Relaxed structures from a DFT study of the reaction Si-O + HF → Si-F + H-O of one molecule with one Si-O bond in organosilicate glass (SiCOH) with one methyl group to three Si (modelled as Si30C10O55H30)

They can include metastable forms, forms that only their symmetry keeps from distorting, and reference structures, such as a clean host or a free molecule. Many lattices were held, and may come from another functional. Learned potentials proposed many of the starting structures, and made any amorphous part.

A cell of the film with the gas or its products, at a minimum along the reaction's path (10 C, 1 F, 31 H, 55 O and 30 Si atoms), relaxed in r2SCAN+rVV10:
127
Lattice="11.9512 -0.0943 0.067 -0.0942 12.1278 0.0674 0.0664 0.0679 11.9111" pbc="T T T"
O 2.648 5.852 0.1
Si 2.808 2.367 0.206
Si 9.569 11.721 0.306
O 3.027 10.637 0.392
O 8.801 3.589 0.611
Si 8.42 5.178 0.618
C 7.892 11.05 0.621
O 3.533 1.057 0.824
O 9.804 6.038 0.809
H 7.93 10.024 1.001
O 0.398 6.832 1.264
H 7.34 11.664 1.338
O 1.913 3.016 1.371
O 11.609 4.261 1.464
Si 2.828 11.793 1.508
O 10.579 11.508 1.581
Si 11.103 5.769 1.727
O 1.23 12.005 1.712
H 6.326 4.971 1.831
C 7.265 5.509 2.001
O 11.59 1.778 2.092
Si 0.513 3.214 2.121
H 7.032 6.573 2.103
Si 11.834 0.199 2.277
H 7.691 5.163 2.949
H 9.828 8.585 3.015
H 4.688 11.111 2.979
H 4.268 2.646 3.136
C 3.606 11.238 3.072
H 5.306 1.218 3.243
O 10.685 5.928 3.283
H 3.185 10.256 3.319
H 8.725 11.024 3.31
H 11.558 8.477 3.38
H 10.727 10.021 3.522
H 5.979 2.819 3.555
O 0.846 3.584 3.65
C 5.093 2.187 3.694
C 10.618 8.951 3.679
H 8.305 0.484 3.843
H 5.48 5.693 3.797
H 3.394 11.907 3.911
O 11.696 12.028 3.932
H 7.108 11.221 3.991
C 8.153 11.531 4.089
H 4.963 7.147 4.642
F 6.788 8.735 4.564
O 2.723 5.002 4.809
C 5.309 6.121 4.787
Si 10.588 5.653 4.874
Si 1.273 4.328 5.013
H 7.528 8.899 5.146
O 10.784 1.999 5.173
O 9.638 4.373 5.197
Si 11.429 0.516 5.311
H 6.272 6.168 5.303
O 0.131 5.427 5.366
Si 10.233 8.58 5.429
Si 4.731 2.122 5.496
O 9.961 6.971 5.589
Si 4.097 5.117 5.694
Si 8.766 11.115 5.774
O 3.298 1.421 5.864
O 8.302 2.208 5.941
O 8.885 9.454 5.915
Si 9.74 2.949 5.972
O 0.81 0.676 6.146
O 4.679 3.642 6.061
O 10.265 11.664 6.07
O 1.391 3.255 6.219
O 5.865 1.278 6.29
H 4.525 8.928 6.439
O 11.461 9.004 6.39
Si 1.909 1.768 6.611
Si 7.368 1.244 6.869
O 7.79 11.821 6.874
H 4.289 10.6 6.97
O 3.712 5.787 7.111
C 4.469 9.576 7.319
O 10.247 3.15 7.488
Si 0.07 9.17 7.828
O 1.681 9.211 7.752
H 5.446 9.557 7.811
O 1.28 5.975 8.125
H 5.898 6.69 8.061
O 2.069 1.697 8.218
H 7.66 6.542 8.229
O 7.445 1.811 8.364
Si 2.867 6.036 8.438
Si 3.141 9.053 8.464
O 11.495 7.79 8.728
O 11.456 10.383 8.651
C 6.726 6.726 8.774
H 5.042 0.568 8.975
Si 10.685 3.667 8.954
O 10.762 5.285 8.955
O 3.269 7.507 8.981
Si 0.035 6.41 9.078
H 6.78 7.736 9.193
H 4.146 2.054 9.273
O 0.213 3.236 9.275
Si 1.095 1.906 9.501
O 6.406 3.991 9.49
O 0.076 0.669 9.621
C 4.976 1.443 9.63
Si 6.555 2.371 9.617
O 3.212 4.951 9.588
O 3.175 9.936 9.828
O 9.625 3.164 10.04
Si 6.551 5.491 10.118
Si 11.62 11.151 10.058
H 4.746 1.078 10.634
O 0.543 6.434 10.612
O 1.968 2.025 10.844
O 0.862 10.614 10.87
O 10.257 11.044 10.91
O 7.424 2.075 10.964
Si 3.776 5.078 11.11
O 7.851 5.617 11.086
O 5.234 5.767 11.071
Si 2.279 9.911 11.173
Si 8.925 2.54 11.357
H 7.395 11.111 11.594
O 3.945 3.573 11.7
O 1.994 8.413 11.685
O 9.733 1.259 11.877
Si 1.439 6.921 11.867

A cell of the film with the gas or its products, at a minimum along the reaction's path (10 C, 1 F, 31 H, 55 O and 30 Si atoms), relaxed in r2SCAN+rVV10:
127
Lattice="11.9512 -0.0943 0.067 -0.0942 12.1278 0.0674 0.0664 0.0679 11.9111" pbc="T T T"
O 9.471 1.208 0.062
O 2.407 5.904 0.061
O 2.934 10.796 0.232
Si 9.49 11.722 0.221
O 1.257 2.898 0.443
O 8.607 3.629 0.376
Si 8.296 5.205 0.59
H 8.005 9.824 0.643
C 7.891 10.913 0.609
O 9.72 5.993 0.711
O 3.28 1.209 0.806
O 0.234 6.845 1.177
O 10.589 11.424 1.389
Si 2.754 11.861 1.447
H 7.516 11.247 1.582
O 11.429 4.229 1.686
Si 10.977 5.775 1.688
Si 0.454 3.076 1.816
O 1.192 11.905 1.9
H 6.303 4.967 1.982
C 7.288 5.431 2.104
O 11.523 1.67 2.16
Si 11.719 0.07 2.275
H 7.136 6.494 2.312
H 4.839 11.247 2.603
C 3.775 11.283 2.854
H 4.417 2.558 2.971
O 1.532 3.285 3.015
H 7.785 4.981 2.97
H 5.586 1.242 3.121
H 3.455 10.26 3.084
O 10.534 6.09 3.203
H 9.274 8.337 3.2
H 10.996 8.743 3.187
H 6.093 2.901 3.435
C 5.266 2.191 3.556
C 10.059 8.877 3.736
H 9.827 9.943 3.719
H 3.634 11.884 3.755
O 11.287 11.799 3.875
H 6.059 5.792 4.219
Si 1.731 4.074 4.414
O 3.168 4.809 4.44
O 0.583 5.177 4.553
H 7.695 11.785 4.564
Si 11.012 5.583 4.659
H 7.931 10.037 4.796
H 5.183 7.145 4.934
O 10.943 1.965 5.092
O 10.024 4.41 5.143
C 5.584 6.146 5.135
Si 11.385 0.407 5.24
Si 4.894 2.048 5.35
C 7.663 10.966 5.293
Si 10.204 8.28 5.466
O 10.931 6.832 5.645
H 6.629 10.881 5.641
O 0.956 0.473 5.729
O 3.517 1.208 5.657
O 8.44 2.447 5.737
O 1.642 3.049 5.663
Si 4.255 5.005 5.653
Si 9.961 2.985 5.873
H 6.362 6.241 5.898
O 4.797 3.52 6.034
O 6.103 1.292 6.126
O 8.698 8.142 6.084
Si 2.038 1.578 6.208
H 4.385 9.297 6.3
O 11.177 9.273 6.318
O 10.236 11.831 6.296
Si 8.739 11.389 6.725
Si 7.46 1.789 6.847
O 3.505 5.565 6.967
H 8.567 8.301 7.026
H 4.079 10.887 7.018
C 4.292 9.837 7.247
O 10.383 3.082 7.429
O 8.167 0.483 7.493
O 1.536 9.156 7.529
O 2.035 1.595 7.814
Si 11.88 9.147 7.757
H 5.259 9.791 7.76
F 8.812 10.21 7.801
O 7.215 2.862 8.009
O 1.184 6.074 8.024
H 5.685 6.837 8.149
Si 2.776 6.06 8.295
H 7.424 6.501 8.29
Si 2.973 9.114 8.294
O 11.295 7.832 8.52
O 11.51 10.449 8.614
H 4.302 1.718 8.692
O 3.277 7.555 8.673
H 5.601 0.525 8.834
C 6.532 6.832 8.836
Si 10.841 3.635 8.878
O 10.757 5.255 8.906
Si 11.877 6.412 9.017
O 0.43 3.286 9.083
Si 1.232 1.883 9.182
H 6.705 7.858 9.179
C 5.15 1.409 9.302
Si 6.466 2.669 9.449
O 0.126 0.754 9.49
O 3.12 5.093 9.546
O 2.88 9.924 9.701
O 6.052 4.175 9.85
O 9.9 3.049 10.029
Si 11.565 11.27 9.984
H 4.781 1.088 10.279
O 2.37 1.876 10.317
Si 6.3 5.719 10.278
O 7.516 2.091 10.544
O 0.42 6.673 10.479
O 10.129 11.246 10.708
O 0.688 10.717 10.93
Si 3.593 5.201 11.099
Si 2.116 9.996 11.12
Si 8.919 2.534 11.201
O 7.625 5.875 11.193
O 4.976 6.036 11.194
O 3.758 3.691 11.687
O 1.877 8.52 11.726
Si 2.731 2.443 11.78
Si 1.27 7.035 11.8
H 7.207 11.225 11.761

A cell of the film after the reaction (10 C, 1 F, 31 H, 55 O and 30 Si atoms), relaxed in r2SCAN+rVV10:
127
Lattice="11.9512 -0.0943 0.067 -0.0942 12.1278 0.0674 0.0664 0.0679 11.9111" pbc="T T T"
O 9.42 1.258 0.286
O 2.928 10.786 0.261
Si 9.545 11.778 0.31
O 1.164 2.773 0.355
O 8.466 3.656 0.407
Si 8.199 5.24 0.613
H 8.192 9.761 0.601
C 8.006 10.839 0.641
O 9.645 5.988 0.722
O 3.273 1.206 0.801
O 0.156 6.824 1.194
O 10.667 11.45 1.447
Si 2.787 11.859 1.474
O 11.386 4.195 1.589
H 7.613 11.08 1.634
Si 10.908 5.732 1.682
Si 0.452 3.079 1.757
H 6.198 5.069 2.009
O 1.249 11.905 2.007
C 7.192 5.516 2.121
O 11.583 1.685 2.284
H 7.062 6.589 2.293
Si 11.776 0.083 2.368
H 4.928 11.274 2.538
O 1.613 3.413 2.845
C 3.874 11.287 2.833
H 4.52 2.557 2.897
H 7.675 5.087 3.005
H 5.672 1.23 3.088
H 9.386 8.338 3.109
H 11.113 8.728 3.137
H 3.584 10.255 3.058
O 10.45 5.974 3.208
H 6.191 2.887 3.389
C 5.354 2.188 3.503
H 9.937 9.949 3.607
C 10.161 8.884 3.655
H 3.759 11.873 3.747
O 11.313 11.806 3.96
H 5.827 6.179 4.173
Si 1.78 4.131 4.285
O 3.207 4.878 4.366
O 0.611 5.207 4.452
H 7.812 11.904 4.526
Si 11.037 5.579 4.662
H 8.068 10.15 4.686
O 10.954 1.973 5.184
C 5.526 6.281 5.217
C 7.756 11.05 5.212
Si 11.415 0.422 5.325
Si 4.943 2.081 5.291
O 10.114 4.439 5.314
H 5.151 7.3 5.357
Si 10.241 8.302 5.394
O 1.67 3.058 5.486
H 6.706 10.928 5.499
O 3.557 1.248 5.585
Si 4.24 5.046 5.628
O 11.013 6.881 5.579
O 0.994 0.504 5.8
O 8.454 2.505 5.804
H 6.422 6.168 5.833
O 4.845 3.57 5.936
O 8.709 8.13 5.934
Si 9.988 2.991 5.984
O 6.119 1.329 6.117
Si 2.091 1.647 6.147
H 4.156 9.418 6.232
O 11.138 9.298 6.324
O 10.276 11.845 6.392
Si 8.751 11.408 6.719
Si 7.459 1.808 6.877
O 3.404 5.47 6.946
H 8.542 8.231 6.879
H 3.993 10.935 7.127
C 4.174 9.86 7.234
O 8.154 0.482 7.496
O 10.363 3.014 7.557
O 1.441 9.147 7.619
O 2.139 1.809 7.745
H 5.178 9.725 7.65
F 8.738 10.178 7.739
Si 11.78 9.118 7.787
O 1.111 6.054 8.035
O 7.182 2.846 8.067
H 5.616 6.61 8.088
H 7.354 6.28 8.241
Si 2.708 6.019 8.271
Si 2.911 9.084 8.314
O 11.175 7.768 8.466
O 3.243 7.513 8.606
H 4.363 1.572 8.708
O 11.361 10.362 8.701
C 6.466 6.65 8.769
H 5.695 0.42 8.91
Si 10.841 3.593 8.99
O 10.714 5.21 8.993
Si 11.806 6.397 9.03
H 6.642 7.697 9.038
Si 1.299 1.912 9.117
O 0.448 3.288 9.154
O 0.236 0.712 9.258
C 5.196 1.292 9.353
Si 6.477 2.587 9.519
O 3.053 5.071 9.538
O 2.881 9.839 9.753
O 6.04 4.065 9.996
Si 11.581 11.324 9.957
O 9.957 3.004 10.187
H 4.8 0.969 10.319
O 2.413 1.824 10.276
Si 6.241 5.649 10.291
O 0.361 6.747 10.475
O 7.568 1.998 10.568
O 10.191 11.475 10.748
O 0.715 10.801 10.911
Si 3.51 5.201 11.094
O 7.547 5.917 11.208
O 4.905 6.016 11.17
Si 2.093 10.003 11.152
Si 8.898 2.525 11.309
O 3.657 3.703 11.707
Si 2.695 2.405 11.752
Si 1.192 7.063 11.82
O 1.768 8.562 11.802
H 7.305 11.15 11.81
O 2.402 6.003 11.955

A cell of the film after the gas was taken out (10 C, 30 H, 55 O and 30 Si atoms), relaxed in r2SCAN+rVV10:
125
Lattice="11.9512 -0.0943 0.067 -0.0942 12.1278 0.0674 0.0664 0.0679 11.9111" pbc="T T T"
O 2.644 5.853 0.136
Si 2.799 2.353 0.187
Si 9.574 11.718 0.279
O 3.02 10.611 0.418
O 8.816 3.579 0.6
Si 8.414 5.161 0.632
C 7.894 11.041 0.56
O 3.518 1.043 0.817
O 9.78 6.045 0.834
H 7.939 9.992 0.868
O 1.867 2.993 1.324
O 0.383 6.834 1.269
H 7.353 11.606 1.325
O 11.584 4.268 1.476
Si 2.785 11.792 1.5
O 10.538 11.515 1.589
O 1.183 12.025 1.642
Si 11.087 5.778 1.743
H 6.328 4.893 1.863
C 7.251 5.46 2.019
O 11.554 1.786 2.114
Si 0.494 3.214 2.113
H 6.988 6.52 2.091
Si 11.806 0.203 2.266
H 4.329 2.537 3.041
H 7.692 5.149 2.973
H 4.569 11.078 3.049
H 9.755 8.591 3.081
C 3.491 11.253 3.106
H 5.345 1.099 3.215
O 10.68 5.949 3.298
H 11.491 8.481 3.404
H 3.014 10.3 3.364
H 8.672 10.942 3.362
H 6.04 2.704 3.456
C 5.145 2.091 3.621
O 0.882 3.597 3.626
H 10.668 10.024 3.572
C 10.559 8.954 3.73
H 5.527 5.957 3.845
H 8.104 0.34 3.901
H 3.285 11.955 3.918
O 11.713 12.012 3.915
H 7.061 10.978 4.096
C 8.076 11.391 4.159
H 4.801 7.295 4.736
O 2.749 5.035 4.78
C 5.27 6.312 4.845
Si 10.603 5.661 4.89
Si 1.302 4.347 4.987
O 10.824 2.009 5.146
O 9.664 4.37 5.195
Si 11.445 0.514 5.29
O 0.158 5.438 5.35
Si 4.785 2.125 5.423
H 6.198 6.431 5.413
Si 10.225 8.574 5.494
O 9.975 6.956 5.633
Si 4.125 5.144 5.661
O 3.339 1.474 5.832
Si 8.77 11.063 5.838
O 8.339 2.191 5.914
O 4.795 3.682 5.884
Si 9.771 2.941 5.953
O 10.263 11.69 6.05
O 0.846 0.686 6.102
O 8.944 9.445 6.066
O 1.424 3.276 6.194
O 5.898 1.289 6.255
H 4.515 8.988 6.419
O 11.528 8.957 6.387
Si 1.937 1.785 6.572
Si 7.395 1.255 6.858
O 7.812 11.832 6.921
H 4.309 10.643 7.014
O 3.729 5.665 7.136
C 4.493 9.607 7.321
O 10.272 3.133 7.474
Si 0.104 9.164 7.831
O 1.717 9.222 7.792
H 5.483 9.562 7.784
O 1.303 5.987 8.125
H 5.881 6.721 8.101
O 2.09 1.701 8.181
O 7.448 1.874 8.334
H 7.644 6.598 8.275
Si 2.888 6.01 8.442
Si 3.185 9.045 8.474
O 11.467 10.386 8.625
C 6.706 6.761 8.817
O 11.53 7.8 8.76
Si 10.707 3.668 8.932
O 10.782 5.286 8.923
O 3.335 7.485 8.936
H 5.067 0.578 8.957
Si 0.054 6.407 9.079
H 6.742 7.767 9.247
H 4.153 2.051 9.262
O 0.239 3.243 9.253
Si 1.115 1.907 9.464
O 6.387 4.016 9.499
O 0.087 0.677 9.582
C 4.992 1.45 9.615
Si 6.56 2.396 9.6
O 3.201 4.953 9.625
O 3.249 9.893 9.86
O 9.649 3.178 10.027
Si 11.647 11.157 10.027
Si 6.536 5.508 10.144
H 4.769 1.081 10.618
O 0.546 6.392 10.62
O 2 2.01 10.8
O 0.915 10.632 10.812
O 7.439 2.089 10.938
O 10.301 11.038 10.905
Si 3.769 5.077 11.143
O 7.839 5.619 11.109
O 5.225 5.772 11.108
Si 2.3 9.897 11.168
Si 8.943 2.543 11.333
H 7.384 11.165 11.542
O 3.942 3.569 11.723
O 1.967 8.403 11.666
O 9.746 1.254 11.839
Si 1.426 6.908 11.875

A cell of the film with the gas or its products, at a minimum along the reaction's path (10 C, 1 F, 31 H, 55 O and 30 Si atoms), relaxed in r2SCAN+rVV10:
127
Lattice="12.0529 -0.1665 0.149 -0.1665 11.8521 0.194 0.1479 0.1981 12.4905" pbc="T T T"
O 10.439 0.071 0.257
O 3.837 9.116 0.51
C 8.375 9.475 0.544
H 2.903 3.966 0.56
H 9.454 9.63 0.59
O 4.247 1.195 0.698
Si 2.656 1.544 0.76
Si 8.785 5.387 0.783
H 7.9 10.345 1.003
O 5.682 7.319 1.129
O 6.664 2.161 1.185
C 2.357 3.295 1.233
H 1.291 3.54 1.173
H 10.295 7.288 1.169
H 8.124 8.602 1.151
O 9.326 2.126 1.423
Si 10.158 0.768 1.686
Si 5.479 1.203 1.713
H 2.743 6.41 1.737
Si 4.434 8.194 1.711
O 1.927 0.513 1.812
O 8.016 4.349 1.78
C 9.777 6.552 1.79
Si 7.949 2.762 1.976
O 5.906 11.556 2.129
H 2.699 3.491 2.255
H 10.533 5.967 2.325
O 11.526 1.125 2.477
C 3.16 7.113 2.464
H 9.179 7.085 2.535
O 9.078 11.6 2.722
Si 0.749 0.463 2.926
H 2.348 7.723 2.869
O 5.045 9.154 2.883
O 4.939 1.724 3.165
H 11.84 7.721 3.191
H 3.591 6.534 3.288
Si 5.771 10.493 3.347
O 0.059 10.816 3.418
O 7.803 2.375 3.527
O 7.237 10.183 3.95
Si 8.653 10.955 4.135
O 1.263 1.153 4.289
C 11.819 7.915 4.266
H 0.76 7.875 4.524
O 4.855 11.223 4.517
Si 4.963 1.002 4.619
Si 11.387 9.655 4.637
O 9.762 9.893 4.587
H 11.104 7.223 4.723
F 2.54 9.996 4.74
H 3.418 10.363 4.755
O 8.647 0.329 5
Si 7.825 1.732 4.998
O 3.658 1.392 5.434
O 6.288 1.441 5.435
H 6.352 7.777 5.454
H 1.804 3.922 5.574
Si 2.046 1.47 5.673
O 8.524 2.811 5.948
H 6.922 6.174 5.947
H 5.19 6.548 5.985
C 6.189 6.959 6.163
O 11.817 10.026 6.15
C 1.545 3.125 6.278
H 0.461 3.147 6.433
O 1.738 0.361 6.805
H 12.005 6.647 7.037
H 2.024 3.338 7.239
Si 8.953 3.216 7.442
O 9.749 4.621 7.409
H 0.771 5.435 7.644
Si 11.353 10.102 7.685
C 0.077 6.26 7.823
Si 6.36 7.546 7.895
O 3.244 10.312 7.909
O 10.529 11.463 7.941
O 10.413 8.842 8.035
O 9.905 2.052 8.057
O 7.802 8.284 8.086
O 5.206 8.636 8.23
Si 1.949 11.228 8.207
O 8.128 0.074 8.298
O 7.612 3.329 8.335
H 3.679 4.638 8.368
O 0.647 10.273 8.448
Si 9.666 0.526 8.552
Si 10.52 5.466 8.589
H 0.531 6.94 8.55
O 6.239 6.29 8.93
Si 9.196 8.211 8.894
Si 4.49 9.916 8.877
O 5.467 11.208 8.921
H 3.139 6.152 9.112
O 9.564 6.659 9.142
C 3.626 5.192 9.312
O 2.453 0.243 9.35
Si 6.774 11.837 9.615
O 10.714 4.444 9.828
Si 7.203 2.999 9.871
O 6.662 1.479 9.983
H 2.996 4.619 10.001
Si 5.323 5.436 9.97
O 9.863 0.45 10.159
O 6.026 4.004 10.282
O 9.07 9.038 10.28
O 3.962 9.544 10.356
O 0.25 0.326 10.667
H 1.328 7.967 10.662
Si 1.843 0.222 10.849
O 8.523 3.196 10.795
O 7.227 10.897 10.838
Si 10.033 3.721 11.093
Si 10.944 0.856 11.284
O 6.709 8.387 11.254
Si 7.897 9.506 11.322
O 11.009 2.467 11.419
O 5.278 6.216 11.405
H 2.544 6.98 11.5
C 1.957 7.902 11.556
O 2.294 1.495 11.729
Si 3.036 9.388 11.679
O 2.1 10.716 11.802
Si 6.404 7.09 12.169
O 9.963 4.766 12.317
O 7.792 6.284 12.355
H 1.291 7.833 12.424

A cell of the film with the gas or its products, at a minimum along the reaction's path (10 C, 1 F, 31 H, 55 O and 30 Si atoms), relaxed in r2SCAN+rVV10:
127
Lattice="12.0529 -0.1665 0.149 -0.1665 11.8521 0.194 0.1479 0.1981 12.4905" pbc="T T T"
O 10.502 0.104 0.242
H 2.95 3.992 0.532
O 3.815 9.154 0.525
C 8.387 9.507 0.473
H 9.465 9.677 0.494
O 4.273 1.2 0.68
Si 2.69 1.573 0.735
Si 8.755 5.401 0.757
H 7.909 10.365 0.949
O 5.66 7.345 1.096
H 8.163 8.628 1.081
O 6.708 2.1 1.165
C 2.404 3.325 1.209
H 1.339 3.578 1.154
H 10.255 7.3 1.2
O 9.368 2.152 1.412
Si 10.177 0.781 1.673
Si 5.501 1.173 1.704
O 7.981 4.34 1.723
H 2.732 6.422 1.698
Si 4.421 8.211 1.712
O 1.934 0.548 1.772
C 9.721 6.558 1.8
Si 7.967 2.756 1.95
O 5.888 11.514 2.115
H 2.753 3.519 2.228
H 10.462 5.97 2.352
C 3.151 7.107 2.441
O 11.527 1.099 2.511
H 9.101 7.084 2.532
O 9.062 11.611 2.667
Si 0.787 0.471 2.914
H 2.338 7.697 2.873
O 5.03 9.142 2.902
O 4.972 1.719 3.15
H 3.591 6.51 3.247
H 11.857 7.704 3.202
Si 5.765 10.48 3.368
O 0.176 10.797 3.422
O 7.838 2.403 3.51
O 7.261 10.146 3.905
Si 8.654 10.955 4.084
O 1.319 1.164 4.268
C 11.824 7.913 4.273
O 9.807 9.932 4.524
O 4.933 11.248 4.547
Si 5.006 1.007 4.615
H 0.75 7.854 4.558
Si 11.419 9.665 4.614
H 11.082 7.247 4.725
O 8.639 0.323 4.954
Si 7.852 1.746 4.975
O 3.703 1.435 5.427
O 6.316 1.504 5.433
H 6.283 7.833 5.41
H 1.82 3.945 5.588
Si 2.095 1.497 5.654
O 8.599 2.794 5.925
H 6.711 6.174 5.866
H 5.022 6.725 5.962
F 2.729 8.515 5.981
C 6.064 7.023 6.113
O 11.837 10.06 6.128
C 1.559 3.134 6.274
H 0.472 3.14 6.411
H 2.97 9.152 6.645
O 1.784 0.363 6.77
H 12.026 6.691 7.012
H 2.019 3.341 7.246
Si 8.98 3.23 7.422
O 9.78 4.632 7.388
H 0.789 5.483 7.622
Si 11.345 10.127 7.655
C 0.088 6.304 7.799
Si 6.334 7.573 7.841
O 3.221 10.279 7.899
O 10.523 11.487 7.921
O 7.798 8.279 7.988
O 10.404 8.864 7.982
O 9.915 2.075 8.085
O 5.218 8.685 8.243
Si 1.94 11.252 8.198
O 8.127 0.1 8.28
O 7.619 3.356 8.284
H 3.67 4.659 8.325
O 0.636 10.305 8.43
H 0.538 6.985 8.528
Si 9.665 0.543 8.551
Si 10.535 5.501 8.56
Si 9.176 8.23 8.826
O 6.225 6.321 8.879
Si 4.502 9.959 8.889
O 5.436 11.278 8.877
H 3.127 6.179 9.05
O 9.558 6.686 9.096
O 2.488 0.246 9.333
C 3.614 5.221 9.264
Si 6.758 11.883 9.581
Si 7.204 3.042 9.823
O 10.733 4.498 9.814
Si 5.31 5.469 9.922
O 6.663 1.523 9.95
H 2.981 4.658 9.957
O 9.864 0.443 10.159
O 6.022 4.041 10.229
O 9.022 9.076 10.196
O 3.975 9.623 10.37
O 0.273 0.399 10.611
H 1.369 8.003 10.606
O 8.522 3.249 10.747
Si 1.858 0.261 10.831
O 7.178 10.92 10.796
Si 10.03 3.766 11.062
O 6.69 8.411 11.22
Si 10.957 0.891 11.26
Si 7.873 9.534 11.268
O 10.994 2.502 11.383
O 5.263 6.245 11.361
H 2.577 7.022 11.463
C 1.976 7.936 11.515
O 2.329 1.531 11.699
Si 3.035 9.432 11.684
O 2.081 10.75 11.794
Si 6.384 7.115 12.138
O 9.952 4.801 12.293
O 7.771 6.307 12.325
H 1.291 7.847 12.365

A cell of the film with the gas or its products, at a minimum along the reaction's path (10 C, 1 F, 31 H, 55 O and 30 Si atoms), relaxed in r2SCAN+rVV10:
127
Lattice="12.0529 -0.1665 0.149 -0.1665 11.8521 0.194 0.1479 0.1981 12.4905" pbc="T T T"
O 10.513 0.095 0.321
O 3.957 8.978 0.392
Si 8.386 5.095 0.536
H 2.999 3.943 0.605
C 8.302 9.39 0.676
H 9.372 9.604 0.723
Si 2.66 1.534 0.828
O 5.391 6.782 0.783
O 4.215 1.107 0.996
O 7.423 3.859 1.007
H 1.324 3.58 1.071
C 2.371 3.302 1.233
H 7.782 10.221 1.157
H 8.093 8.49 1.257
O 9.25 2.09 1.5
Si 4.548 7.958 1.522
Si 10.137 0.768 1.746
O 6.722 1.366 1.653
H 9.633 6.845 1.696
O 1.773 0.554 1.806
Si 7.761 2.575 1.905
C 8.925 6.068 1.992
H 2.493 6.686 1.965
Si 5.269 0.884 2.173
H 2.623 3.502 2.28
O 5.673 8.696 2.443
H 8.082 6.537 2.512
O 11.437 1.194 2.622
C 3.204 7.262 2.565
H 9.434 5.408 2.704
O 9.075 11.542 2.739
O 5.168 11.188 2.784
H 10.603 8.358 2.947
Si 0.716 0.599 3.033
H 2.657 8.063 3.074
H 3.617 6.597 3.33
O 4.822 1.733 3.473
O 7.736 2.984 3.47
Si 5.757 9.892 3.51
O 0.072 10.97 3.673
H 11.978 7.734 3.868
C 11.008 8.233 3.956
O 7.269 10.122 4.028
Si 8.477 11.188 4.199
O 1.378 1.358 4.299
H 10.33 7.575 4.51
O 8.086 0.672 4.714
F 4.852 9.428 4.729
Si 11.17 9.87 4.759
Si 7.708 2.24 4.902
O 9.696 10.54 5.032
Si 4.882 1.586 5.092
H 7.12 8.031 5.363
O 5.059 0.04 5.504
H 5.742 6.92 5.497
O 6.229 2.375 5.558
O 3.519 2.238 5.668
Si 1.967 1.72 5.779
O 8.822 2.955 5.811
H 7.387 6.334 5.803
C 6.711 7.188 5.927
H 0.98 3.944 5.954
O 11.849 9.756 6.227
H 4.321 11.37 6.28
C 0.959 3.029 6.553
O 1.99 0.365 6.691
H 11.975 2.535 6.8
H 0.021 6.895 6.928
Si 9.137 3.214 7.366
O 9.941 4.605 7.477
H 1.334 3.259 7.557
H 0.933 5.578 7.686
Si 6.588 7.579 7.716
H 3.986 4.304 7.818
Si 11.51 10.044 7.776
O 3.465 10.406 7.819
C 0.192 6.359 7.868
O 10.028 2.005 7.991
O 10.773 11.471 7.953
O 5.337 8.567 8.076
O 7.731 3.237 8.153
O 7.954 8.339 8.194
Si 2.136 11.281 8.157
O 10.573 8.876 8.345
H 3.326 5.85 8.389
O 0.881 10.274 8.408
O 6.419 6.174 8.528
O 8.18 11.798 8.51
Si 9.853 0.494 8.551
H 0.614 7.071 8.583
C 3.832 4.931 8.703
Si 10.681 5.474 8.65
Si 4.663 9.842 8.788
O 5.688 11.082 8.91
Si 9.305 8.178 9.062
O 9.658 6.612 9.196
O 2.558 0.299 9.314
H 3.172 4.391 9.392
Si 5.432 5.326 9.509
Si 6.968 11.755 9.608
Si 7.336 2.946 9.699
O 6.816 1.424 9.877
O 10.938 4.461 9.89
O 6.16 3.972 10.056
O 10.049 0.452 10.161
O 4.039 9.443 10.217
O 9.107 8.881 10.501
O 8.673 3.16 10.592
H 1.338 8.019 10.572
Si 2.002 0.224 10.843
O 0.398 0.333 10.769
O 5.196 6.244 10.833
O 7.38 10.879 10.894
Si 10.13 3.705 11.063
Si 11.07 0.854 11.345
H 2.55 6.945 11.303
O 6.624 8.411 11.275
C 2 7.883 11.434
Si 7.887 9.437 11.436
O 11.095 2.468 11.478
Si 3.147 9.315 11.57
O 2.494 1.466 11.743
O 2.289 10.691 11.723
Si 6.26 6.934 11.83
O 7.659 6.128 11.942
O 9.872 4.72 12.291
H 1.367 7.795 12.323
